Relaxed point defects in Sr4As2O (I4/mmm)

Each is one defect in a periodic cell, named by the atoms that it adds and removes. Nearby atoms may have rearranged, and its site needn't be the most stable one. Unless it was free, the lattice is the bulk crystal's, which may come from another functional.

Sr in place of one O atom (As16O7Sr33, charge +4), relaxed in r2SCAN:
56
Lattice="-9.6943 0 0 0 -9.6943 0 -4.8472 -4.8472 16.3555" pbc="T T T"
Sr -2.43 -4.897 0.029
Sr -4.856 -2.456 0.01
Sr -7.289 -0.06 0.033
Sr -9.695 -7.297 0.13
O -2.457 -7.324 0.124
Sr -7.278 -4.895 0.084
Sr -9.699 -2.489 0.129
Sr -2.412 -0.06 0.074
O -7.238 -7.326 0.154
O -7.279 -2.476 0.241
O -2.429 -2.481 0.201
As -4.832 -9.776 2.263
As -9.69 -9.706 2.272
As -4.851 -4.88 2.299
As -9.717 -4.874 2.381
Sr -6.774 -7.349 2.693
Sr -2.887 -7.304 2.693
Sr -2.563 -2.564 2.802
Sr -7.15 -2.489 2.809
Sr -9.672 -7.306 4.147
Sr -9.759 -10.331 5.181
Sr -4.83 -9.801 5.368
Sr -4.887 -4.837 5.43
Sr -9.685 -4.394 5.519
As -2.358 -7.418 5.989
As -7.286 -7.34 5.988
As -7.324 -2.396 6.08
As -2.423 -2.439 6.069
O -4.851 -4.887 8.113
Sr -7.171 -9.701 8.204
O -4.851 -9.732 8.165
Sr -4.835 -7.291 8.205
Sr -9.692 -7.176 8.2
Sr -2.453 -4.883 8.239
O -9.697 -4.835 8.17
Sr -2.532 -9.74 8.254
Sr -7.248 -4.885 8.274
Sr -4.866 -2.48 8.294
Sr -9.7 -2.539 8.495
As -12.118 -12.118 10.446
As -12.061 -7.362 10.401
As -7.321 -7.354 10.41
As -7.297 -12.08 10.45
Sr -4.88 -9.708 11.139
Sr -4.824 -4.927 11.118
Sr -9.716 -4.953 11.179
Sr -9.663 -9.688 11.355
Sr -12.244 -12.16 13.549
Sr -7.145 -12.214 13.56
Sr -12.165 -7.328 13.558
Sr -7.23 -7.276 13.577
As -4.845 -9.738 14.219
As -9.698 -4.955 14.185
As -4.853 -4.901 14.192
As -9.72 -9.69 14.273
Sr -9.697 -12.195 16.101

Sr in place of one O atom (As16O7Sr33, charge -2), loosely relaxed in r2SCAN:
56
Lattice="-9.6943 0 0 0 -9.6943 0 -4.8472 -4.8472 16.3555" pbc="T T T"
Sr -2.414 -9.694 0.094
Sr -9.696 -7.279 0.093
Sr -7.274 -4.849 0.064
Sr -4.846 -2.419 0.063
As -9.647 -9.74 2.12
As -4.827 -9.684 2.218
As -9.704 -4.865 2.219
As -4.813 -4.879 2.182
Sr -7.134 -7.356 2.821
Sr -2.343 -2.56 2.827
Sr -2.521 -7.177 2.887
Sr -7.325 -2.369 2.856
Sr -9.847 -9.542 5.126
Sr -4.561 -9.781 5.351
Sr -9.601 -5.153 5.36
Sr -4.92 -4.773 5.353
As -7.142 -7.223 5.867
As -7.148 -2.539 5.881
As -2.481 -2.532 5.872
As -2.283 -7.422 6.05
Sr -7.124 -9.673 7.765
Sr -9.714 -2.578 7.761
O -4.847 -9.698 8.128
Sr -4.839 -7.251 8.106
O -9.687 -4.866 8.051
Sr -2.442 -4.853 8.103
O -4.849 -4.845 8.054
Sr -9.708 -9.687 8.223
Sr -7.254 -4.843 8.213
Sr -4.85 -2.44 8.216
Sr -2.595 -9.698 8.628
Sr -9.693 -7.103 8.622
As -7.371 -12.031 10.316
As -12.226 -12.2 10.467
As -12.283 -7.099 10.46
As -7.197 -7.144 10.471
Sr -5.145 -9.605 11.036
Sr -4.793 -4.898 11.067
Sr -9.785 -4.567 11.059
Sr -9.481 -9.909 11.238
Sr -7.175 -12.214 13.499
Sr -12.242 -12.035 13.532
Sr -12.062 -7.333 13.499
Sr -7.352 -7.149 13.535
As -4.856 -9.706 14.141
As -9.682 -4.841 14.146
As -9.74 -9.654 14.243
As -4.879 -4.818 14.187
O -12.118 -12.119 16.327
Sr -9.69 -12.117 16.274
O -7.268 -12.123 16.304
Sr -7.275 -9.701 16.275
O -12.116 -7.274 16.333
O -7.27 -7.273 16.331
Sr -4.846 -7.279 16.299
Sr -12.113 -4.85 16.296

Sr in place of one O atom (As16O7Sr33, charge +3, atomic moments summing to 0.2 μB), relaxed in r2SCAN:
56
Lattice="-9.6943 0 0 0 -9.6943 0 -4.8472 -4.8472 16.3555" pbc="T T T"
Sr -2.434 -4.891 0.042
Sr -4.854 -2.458 -0.001
Sr -9.696 -7.301 0.136
O -2.46 -7.318 0.133
Sr -7.27 -4.892 0.056
Sr -9.698 -2.482 0.15
Sr -7.292 -0.056 0.069
Sr -2.412 -0.055 0.071
O -7.24 -7.321 0.163
O -7.277 -2.474 0.235
O -2.428 -2.474 0.2
As -4.843 -9.771 2.264
As -9.704 -9.713 2.306
As -4.852 -4.87 2.283
As -9.708 -4.885 2.378
Sr -6.788 -7.322 2.709
Sr -2.902 -7.315 2.706
Sr -7.146 -2.508 2.825
Sr -2.554 -2.522 2.821
Sr -9.695 -7.319 4.16
Sr -9.704 -10.328 5.286
Sr -4.853 -9.785 5.403
Sr -4.844 -4.854 5.441
Sr -9.703 -4.409 5.548
As -7.285 -7.342 5.968
As -2.419 -7.335 5.967
As -7.278 -2.448 6.054
As -2.429 -2.449 6.051
O -4.851 -9.733 8.117
O -4.85 -4.891 8.11
Sr -7.219 -9.723 8.217
Sr -2.482 -9.727 8.216
Sr -4.845 -7.302 8.217
Sr -9.705 -7.239 8.179
Sr -7.256 -4.896 8.244
O -9.698 -4.849 8.182
Sr -12.139 -4.885 8.257
Sr -4.853 -2.474 8.271
Sr -9.688 -12.201 8.534
As -12.089 -7.34 10.413
As -7.299 -7.338 10.417
As -12.142 -12.129 10.451
As -7.244 -12.135 10.46
Sr -4.851 -9.727 11.115
Sr -9.693 -4.991 11.144
Sr -4.857 -4.903 11.101
Sr -9.69 -9.651 11.281
Sr -12.221 -12.18 13.535
Sr -7.17 -12.181 13.548
Sr -12.175 -7.308 13.552
Sr -7.221 -7.3 13.568
As -9.708 -9.694 14.241
As -4.848 -9.736 14.223
As -9.706 -4.945 14.183
As -4.851 -4.897 14.206
Sr -9.699 -12.182 16.108

Sr in place of one As atom (As15O8Sr33, charge +1, atomic moments summing to 0.5 μB), relaxed in r2SCAN:
56
Lattice="-9.6943 0 0 0 -9.6943 0 -4.8472 -4.8472 16.3555" pbc="T T T"
Sr -0.039 -2.357 0.029
Sr -7.185 -9.695 0.054
Sr -0.06 -7.376 0.175
O -7.301 -7.281 0.162
O -7.309 -2.414 0.179
As -9.772 -4.844 2.149
As -4.955 -4.833 2.193
As -4.721 -9.672 2.27
Sr -2.542 -2.928 2.692
Sr -7.171 -7.173 2.797
Sr -2.6 -6.747 2.811
Sr -7.325 -2.528 2.803
Sr -1.953 -9.688 3.776
Sr -9.633 -4.882 5.31
Sr -5.069 -9.736 5.37
Sr -4.904 -4.788 5.407
Sr -9.008 -9.667 5.521
As -2.43 -2.388 5.832
As -2.384 -7.333 5.857
As -7.135 -7.242 5.991
As -7.143 -2.446 5.992
O -9.65 -4.852 7.912
Sr -12.029 -9.707 8.018
O -9.568 -9.695 8.028
Sr -4.768 -7.273 8.145
Sr -12.063 -4.841 8.093
O -4.789 -4.847 8.099
Sr -9.637 -2.434 8.113
Sr -4.783 -12.118 8.217
Sr -9.641 -7.266 8.179
Sr -7.227 -4.853 8.196
O -4.773 -9.694 8.278
Sr -7.18 -9.692 8.475
As -12.047 -7.255 10.345
As -7.26 -12.178 10.392
As -12.035 -12.131 10.354
As -7.234 -7.208 10.401
Sr -4.652 -9.648 10.978
Sr -4.805 -4.888 11.005
Sr -9.743 -9.744 11.062
Sr -9.677 -4.812 11.064
Sr -12.199 -12.153 13.484
Sr -7.139 -12.177 13.487
Sr -12.122 -7.241 13.464
Sr -7.267 -7.218 13.495
As -9.804 -9.663 14.109
As -4.788 -9.684 14.069
As -9.782 -4.862 14.136
As -4.805 -4.846 14.158
O -7.297 -12.095 16.017
Sr -7.207 -9.702 16.018
O -7.308 -7.296 16.17
Sr -9.707 -12.054 16.256
Sr -12.233 -9.699 16.298
Sr -9.729 -7.327 16.33
Sr -7.393 -4.837 16.292

Sr in place of one As atom (As15O8Sr33, charge +3), relaxed in r2SCAN:
56
Lattice="-9.6943 0 0 0 -9.6943 0 -4.8472 -4.8472 16.3555" pbc="T T T"
Sr -2.5 -9.688 0.007
O -7.297 -7.235 0.077
O -7.297 -2.451 0.091
O -2.444 -7.278 0.211
O -2.438 -2.404 0.235
As -9.723 -4.838 2.175
As -4.821 -4.839 2.167
As -4.914 -9.672 2.277
Sr -7.198 -6.742 2.617
Sr -7.219 -2.97 2.659
Sr -2.572 -7.112 2.79
Sr -2.527 -2.596 2.773
Sr -7.403 -9.686 3.997
Sr -9.786 -4.874 5.335
Sr -4.838 -4.826 5.385
Sr -4.442 -9.715 5.471
Sr -10.265 -9.686 5.554
As -7.343 -7.283 5.807
As -7.333 -2.403 5.815
As -2.487 -7.255 5.942
As -2.477 -2.447 5.938
O -9.8 -9.695 8.021
Sr -7.329 -9.692 8.043
O -9.739 -4.851 8.039
O -4.905 -4.844 7.994
O -4.875 -9.694 8.096
Sr -4.91 -7.265 8.127
Sr -7.322 -4.848 8.102
Sr -9.747 -2.436 8.129
Sr -9.747 -7.263 8.161
Sr -2.474 -4.847 8.161
Sr -4.904 -2.425 8.157
Sr -12.184 -9.697 8.486
As -7.327 -12.11 10.321
As -7.324 -7.27 10.325
As -12.166 -12.173 10.382
As -12.18 -7.217 10.376
Sr -9.63 -9.71 11.028
Sr -5.019 -9.678 10.998
Sr -4.89 -4.863 11.007
Sr -9.738 -4.831 10.977
Sr -12.178 -12.184 13.409
Sr -7.287 -12.154 13.404
Sr -12.14 -7.193 13.405
Sr -7.317 -7.233 13.406
As -9.664 -9.678 14.089
As -4.926 -9.692 14.083
As -9.704 -4.843 14.126
As -4.886 -4.844 14.183
Sr -12.144 -9.687 16.002
Sr -9.709 -12.098 16.276
Sr -4.883 -12.078 16.325
Sr -7.288 -9.688 16.274
Sr -9.709 -7.274 16.316
Sr -4.877 -7.3 16.304
Sr -12.092 -4.847 16.323

Sr in place of one As atom (As15O8Sr33, charge +5), relaxed in r2SCAN:
56
Lattice="-9.6943 0 0 0 -9.6943 0 -4.8472 -4.8472 16.3555" pbc="T T T"
O -7.266 -7.324 0.207
O -2.434 -7.32 0.204
O -7.306 -2.427 0.286
O -2.395 -2.425 0.288
As -4.85 -4.812 2.143
As -4.848 -9.721 2.167
As -9.701 -4.918 2.269
Sr -6.702 -7.154 2.658
Sr -3.002 -7.15 2.678
Sr -7.039 -2.636 2.802
Sr -2.653 -2.635 2.789
Sr -9.694 -7.359 3.997
Sr -4.851 -9.794 5.339
Sr -4.839 -4.82 5.408
Sr -9.702 -4.386 5.488
Sr -9.69 -10.195 5.732
As -7.326 -7.383 5.787
As -2.363 -7.385 5.792
As -7.267 -2.442 5.931
As -2.429 -2.437 5.919
O -4.846 -4.906 7.899
O -9.691 -9.791 8.133
O -4.846 -9.735 8.08
Sr -9.697 -7.306 8.058
Sr -4.84 -7.317 8.106
O -9.695 -4.866 8.091
Sr -7.263 -4.902 8.136
Sr -2.43 -4.895 8.136
Sr -4.847 -2.476 8.15
Sr -2.447 -9.751 8.184
Sr -7.243 -9.743 8.19
Sr -9.69 -12.194 8.533
As -12.117 -7.308 10.307
As -7.259 -7.307 10.306
As -12.197 -12.199 10.358
As -7.186 -12.197 10.358
Sr -4.849 -9.751 10.935
Sr -9.685 -9.597 10.967
Sr -9.696 -5.035 10.97
Sr -4.847 -4.876 11.056
Sr -12.12 -12.115 13.326
Sr -7.275 -12.116 13.326
Sr -12.135 -7.351 13.339
Sr -7.25 -7.332 13.341
As -9.7 -9.685 14.08
As -4.853 -9.707 14.098
As -9.694 -4.91 14.06
As -4.852 -4.887 14.273
Sr -9.695 -12.122 16.051
Sr -4.85 -12.026 16.214
Sr -11.995 -4.886 16.214
Sr -7.398 -4.884 16.222
Sr -12.11 -9.712 16.306
Sr -7.286 -9.714 16.304
Sr -4.851 -7.414 16.272
Sr -9.699 -7.311 16.268

Sr in place of one As atom (As15O8Sr33, charge -1), relaxed in r2SCAN:
56
Lattice="-9.6943 0 0 0 -9.6943 0 -4.8472 -4.8472 16.3555" pbc="T T T"
O -7.325 -2.4 0.018
Sr -0.073 -7.411 0.141
O -7.312 -7.273 0.08
Sr -0.066 -2.264 0.146
Sr -7.153 -9.683 0.159
As -9.776 -4.863 2.106
As -4.982 -4.844 2.186
As -4.663 -9.715 2.251
Sr -7.264 -7.094 2.842
Sr -2.589 -6.814 2.845
Sr -2.566 -2.949 2.763
Sr -7.303 -2.548 2.854
Sr -1.843 -9.755 3.764
Sr -5.009 -9.683 5.311
Sr -9.716 -4.737 5.266
Sr -4.84 -4.821 5.361
Sr -8.933 -9.687 5.462
As -2.454 -7.361 5.869
As -2.468 -2.415 5.885
As -7.098 -7.266 6.015
As -7.105 -2.472 5.988
O -9.658 -4.84 7.913
Sr -12.023 -9.724 7.987
O -9.565 -9.694 8.036
Sr -9.66 -7.261 8.081
Sr -7.228 -4.868 8.141
Sr -12.066 -4.829 8.097
Sr -9.618 -2.425 8.127
Sr -4.796 -12.118 8.205
Sr -4.752 -7.28 8.179
O -4.788 -4.854 8.296
O -4.753 -9.698 8.402
Sr -7.173 -9.671 8.467
As -7.28 -12.181 10.38
As -12.016 -12.127 10.367
As -12.017 -7.258 10.37
As -7.281 -7.202 10.39
Sr -4.578 -9.682 10.982
Sr -4.828 -4.868 10.97
Sr -9.769 -9.684 11.069
Sr -9.664 -4.86 11.076
Sr -12.178 -12.202 13.544
Sr -7.174 -12.135 13.484
Sr -7.187 -7.261 13.497
Sr -12.182 -7.182 13.565
As -4.818 -9.684 14.044
As -9.789 -9.678 14.108
As -9.828 -4.841 14.134
As -4.826 -4.84 14.142
O -7.31 -12.096 15.992
Sr -7.16 -9.701 16.043
O -7.304 -7.301 16.066
Sr -7.452 -4.842 16.21
Sr -9.713 -12.015 16.276
Sr -12.285 -9.689 16.253
Sr -9.722 -7.359 16.301

Sr in place of one As atom (As15O8Sr33, charge -3), relaxed in r2SCAN:
56
Lattice="-9.6943 0 0 0 -9.6943 0 -4.8472 -4.8472 16.3555" pbc="T T T"
Sr -4.878 -7.357 0.032
O -7.314 -2.416 0.086
Sr -0.098 -2.441 0.088
Sr -7.383 -9.683 0.292
As -4.329 -9.744 2.17
As -9.841 -4.913 2.178
As -4.99 -4.94 2.203
Sr -7.503 -7.094 2.919
Sr -2.709 -2.876 2.923
Sr -7.265 -2.556 2.886
Sr -1.021 -9.766 3.034
Sr -2.568 -6.889 2.962
Sr -5.03 -9.611 5.109
Sr -9.719 -4.741 5.274
Sr -4.866 -4.937 5.371
Sr -9.073 -9.736 5.605
As -2.506 -7.223 6.007
As -7.114 -2.475 6.04
As -2.342 -2.369 5.956
As -7.136 -7.235 6.074
Sr -12.049 -9.668 7.992
Sr -9.644 -7.237 8.117
Sr -9.635 -12.111 8.243
Sr -4.766 -12.09 8.152
O -9.584 -9.674 8.168
Sr -12.083 -4.824 8.183
O -9.66 -4.828 8.177
Sr -7.22 -4.83 8.167
Sr -4.792 -7.261 8.275
O -4.797 -4.819 8.391
Sr -7.154 -9.67 8.467
O -4.745 -9.684 8.472
As -7.232 -12.154 10.375
As -12.03 -12.092 10.392
As -12.018 -7.274 10.393
As -7.299 -7.208 10.388
Sr -4.572 -9.747 11.022
Sr -9.827 -9.612 11.039
Sr -9.663 -4.907 11.019
Sr -4.868 -4.767 10.989
Sr -7.398 -12.041 13.425
Sr -7.174 -7.357 13.444
Sr -12.096 -12.26 13.576
Sr -12.222 -7.143 13.559
As -9.805 -9.701 14.099
As -4.847 -9.65 14.091
As -9.845 -4.852 14.1
As -4.777 -4.891 14.066
O -7.358 -12.097 15.847
O -7.337 -7.342 15.888
Sr -7.297 -4.872 16.037
O -12.163 -12.136 16.213
Sr -4.938 -12.11 16.199
Sr -7.356 -9.718 16.156
Sr -12.171 -9.703 16.27
Sr -9.724 -7.216 16.264

Sr in place of one As atom (As15O8Sr33, charge +2, atomic moments summing to 0.2 μB), relaxed in r2SCAN:
56
Lattice="-9.6943 0 0 0 -9.6943 0 -4.8472 -4.8472 16.3555" pbc="T T T"
Sr -0.016 -7.255 0.012
O -7.296 -2.439 0.042
Sr -2.505 -9.695 0.061
O -2.432 -7.282 0.19
O -2.444 -2.415 0.201
As -9.707 -4.837 2.165
As -4.81 -4.837 2.162
As -4.95 -9.672 2.272
Sr -7.169 -6.756 2.611
Sr -7.21 -2.939 2.656
Sr -2.54 -7.155 2.804
Sr -2.527 -2.575 2.789
Sr -7.472 -9.66 3.977
Sr -9.771 -4.874 5.314
Sr -4.462 -9.725 5.434
Sr -4.852 -4.826 5.376
Sr -10.315 -9.694 5.497
As -7.327 -7.264 5.825
As -7.302 -2.415 5.815
As -2.497 -7.238 5.955
As -2.501 -2.469 5.974
O -9.806 -9.697 8.01
Sr -7.336 -9.694 8.007
O -9.738 -4.851 8.032
O -4.906 -4.849 8.042
O -4.883 -9.697 8.124
Sr -9.746 -7.267 8.142
Sr -4.912 -7.272 8.118
Sr -7.325 -4.847 8.091
Sr -9.748 -2.433 8.111
Sr -2.473 -4.85 8.165
Sr -4.906 -2.428 8.167
Sr -12.186 -9.699 8.475
As -7.335 -12.111 10.33
As -7.33 -7.271 10.328
As -12.157 -12.172 10.392
As -12.178 -7.22 10.384
Sr -9.628 -9.718 11.037
Sr -5.025 -9.675 10.996
Sr -4.89 -4.871 10.996
Sr -9.731 -4.829 10.988
Sr -7.262 -12.172 13.436
Sr -12.149 -7.18 13.439
Sr -7.308 -7.224 13.431
Sr -12.185 -12.191 13.451
As -9.655 -9.672 14.085
As -4.931 -9.688 14.079
As -9.687 -4.844 14.125
As -4.897 -4.844 14.176
Sr -12.154 -9.675 16.004
Sr -12.089 -14.525 16.345
O -12.122 -12.064 16.342
Sr -9.696 -12.089 16.267
Sr -7.273 -9.695 16.288
Sr -9.711 -7.279 16.308
Sr -4.878 -7.281 16.33

Sr in place of one As atom (As15O8Sr33, charge +4, atomic moments summing to 0.2 μB), relaxed in r2SCAN:
56
Lattice="-9.6943 0 0 0 -9.6943 0 -4.8472 -4.8472 16.3555" pbc="T T T"
O -7.246 -7.313 0.155
O -2.447 -7.312 0.166
O -7.292 -2.439 0.247
O -2.404 -2.436 0.251
As -4.844 -9.732 2.168
As -4.846 -4.82 2.151
As -9.686 -4.891 2.274
Sr -6.731 -7.185 2.642
Sr -2.984 -7.192 2.671
Sr -7.078 -2.608 2.806
Sr -2.623 -2.586 2.788
Sr -9.693 -7.369 3.991
Sr -4.864 -9.799 5.345
Sr -4.834 -4.817 5.394
Sr -9.709 -4.408 5.485
Sr -9.689 -10.229 5.643
As -7.306 -7.355 5.794
As -2.384 -7.356 5.801
As -7.258 -2.462 5.945
As -2.443 -2.447 5.937
O -4.847 -4.904 7.929
O -9.694 -9.79 8.08
O -4.848 -9.735 8.053
Sr -9.696 -7.313 8.052
Sr -4.845 -7.317 8.113
O -9.697 -4.865 8.081
Sr -7.266 -4.9 8.138
Sr -7.255 -9.74 8.176
Sr -2.441 -9.743 8.162
Sr -2.43 -4.894 8.156
Sr -4.848 -2.474 8.164
Sr -9.694 -12.185 8.5
As -12.116 -7.314 10.312
As -7.267 -7.31 10.312
As -12.188 -12.177 10.363
As -7.203 -12.185 10.362
Sr -4.84 -9.735 10.96
Sr -9.699 -9.611 10.988
Sr -9.688 -5.019 10.996
Sr -4.857 -4.885 11.027
Sr -12.153 -12.142 13.368
Sr -7.237 -12.123 13.363
Sr -12.141 -7.319 13.375
Sr -7.248 -7.328 13.378
As -9.692 -9.68 14.083
As -4.85 -9.707 14.109
As -9.693 -4.915 14.077
As -4.844 -4.891 14.225
Sr -9.691 -12.131 16.023
Sr -4.848 -12.063 16.281
Sr -12.117 -9.716 16.293
Sr -7.267 -9.718 16.308
Sr -4.847 -7.386 16.298
Sr -9.697 -7.305 16.257
Sr -12.029 -4.887 16.259
Sr -7.356 -4.883 16.253

Sr in place of one As atom (As15O8Sr33, charge -2, atomic moments summing to 0.3 μB), relaxed in r2SCAN:
56
Lattice="-9.6943 0 0 0 -9.6943 0 -4.8472 -4.8472 16.3555" pbc="T T T"
Sr -4.876 -7.322 0.027
O -7.334 -2.408 0.028
Sr -0.12 -2.407 0.034
Sr -7.329 -9.692 0.303
As -9.802 -4.818 2.143
As -4.435 -9.725 2.182
As -5.016 -4.909 2.176
Sr -7.465 -7.105 2.94
Sr -2.719 -2.956 2.901
Sr -7.377 -2.584 2.871
Sr -2.538 -6.79 2.967
Sr -1.261 -9.807 3.216
Sr -4.982 -9.649 5.149
Sr -9.784 -4.852 5.309
Sr -4.833 -4.898 5.35
Sr -8.963 -9.62 5.6
As -2.377 -2.338 5.911
As -2.472 -7.3 5.992
As -7.084 -2.446 6.017
As -7.072 -7.232 6.062
Sr -12.03 -9.681 7.994
O -9.661 -4.832 7.964
O -9.56 -9.672 8.146
Sr -7.219 -4.829 8.138
Sr -9.618 -2.416 8.141
Sr -4.761 -12.091 8.154
Sr -4.77 -7.272 8.246
Sr -9.637 -7.24 8.172
Sr -12.068 -4.831 8.174
O -4.782 -4.827 8.323
Sr -7.14 -9.679 8.5
O -4.731 -9.692 8.517
As -7.267 -12.173 10.371
As -12.002 -12.12 10.39
As -12.009 -7.244 10.414
As -7.294 -7.18 10.377
Sr -9.806 -9.675 11.041
Sr -4.518 -9.728 11.03
Sr -4.864 -4.808 10.97
Sr -9.656 -4.85 11.066
Sr -7.281 -12.064 13.443
Sr -7.222 -7.334 13.438
Sr -12.151 -12.262 13.607
Sr -12.197 -7.127 13.578
As -9.809 -9.703 14.085
As -4.86 -9.698 14.07
As -9.837 -4.859 14.119
As -4.807 -4.865 14.076
O -7.348 -12.093 15.868
O -7.359 -7.329 15.872
Sr -7.323 -9.711 16.105
Sr -7.323 -4.862 16.11
Sr -4.953 -12.152 16.346
O -12.179 -12.142 16.277
Sr -12.211 -9.703 16.263
Sr -9.735 -7.255 16.303
